Relaxed structures: F-43m AlP(110) on Pm-3m TlBr(110)

1 cell of AlP(110) on 1 of TlBr(110), with [1-10] along [001]; the film is strained by +2.3% and +2.3% in the plane and −1.1% along its normal. The learned potential PET-MAD placed the film on the substrate, for up to three pairs of terminations. DFT then relaxed up to 6 Å on each side of the interface, with the rest of the substrate held and the rest of the film rigid, and the same atoms of each slab alone.

The interface (10 Al, 7 Br, 10 P and 7 Tl atoms), relaxed in r2SCAN+rVV10:
34
Lattice="3.9523 0 0 0 5.5893 0 0 0 50.4" pbc="T T F"
Br 1.959 2.802 6.773
Tl 3.936 5.584 6.767
Br 1.966 0.004 9.509
Tl 3.947 2.798 9.518
Tl 0 0 12.39
Br 1.976 2.795 12.39
Br 1.976 0 15.184
Tl 0 2.795 15.184
Tl 0 0 17.979
Br 1.976 2.795 17.979
Tl 0.001 2.861 20.734
Br 1.979 5.527 20.684
Tl 0.005 0.757 23.604
Br 1.981 3.311 24.194
P 0.004 0.022 26.337
Al 1.981 4.332 26.461
Al 0.003 1.419 28.225
P 1.98 2.774 28.226
Al 1.979 4.215 30.141
P 0.002 5.588 30.14
Al 0.001 1.417 32.049
P 1.978 2.791 32.05
Al 1.977 4.212 33.959
P 0.002 5.585 33.961
Al 0.001 1.417 35.869
P 1.978 2.791 35.871
Al 1.977 4.212 37.78
P 0.002 5.585 37.781
Al 0.005 1.435 39.667
P 1.982 2.82 39.701
P 0.008 5.588 41.591
Al 1.985 4.22 41.668
Al 0.005 1.827 43.053
P 1.983 2.915 43.638

The strained slab of F-43m AlP(110) alone (10 Al and 10 P atoms), relaxed in r2SCAN+rVV10:
20
Lattice="3.9523 0 0 0 5.5893 0 0 0 30.72" pbc="T T F"
P 0.001 0.106 6.636
Al 1.976 4.61 7.223
Al 0.005 1.412 8.608
P 1.981 2.778 8.683
P 0.003 0.007 10.574
Al 1.979 4.212 10.61
Al 3.949 1.404 12.496
P 1.974 2.777 12.497
Al 1.973 4.198 14.406
P 3.95 5.572 14.407
Al 3.949 1.404 16.316
P 1.974 2.777 16.317
Al 1.973 4.198 18.226
P 3.95 5.572 18.227
Al 0.001 1.421 20.113
P 1.978 2.806 20.148
P 0.004 5.574 22.038
Al 1.981 4.207 22.114
Al 0.001 1.813 23.499
P 1.979 2.902 24.084
